Relaxed crystal structures

Ti5NbC5 (Cm), relaxed in r2SCAN:
{"group": "Cm", "cell": {"a": 5.347, "b": 9.27, "c": 5.326, "beta": 109.56}, "sites": [["Nb", "2a", 0.245, 0, 0.255], ["Ti", "2a", 0.7713, 0, 0.728], ["Ti", "4b", 0.2693, 0.3238, 0.2466], ["Ti", "4b", 0.7461, 0.3231, 0.7387], ["C", "4b", 0.0046, 0.1685, -0.0093], ["C", "2a", 0.0064, 0, 0.493], ["C", "4b", 0.0095, 0.3322, 0.4949]]}
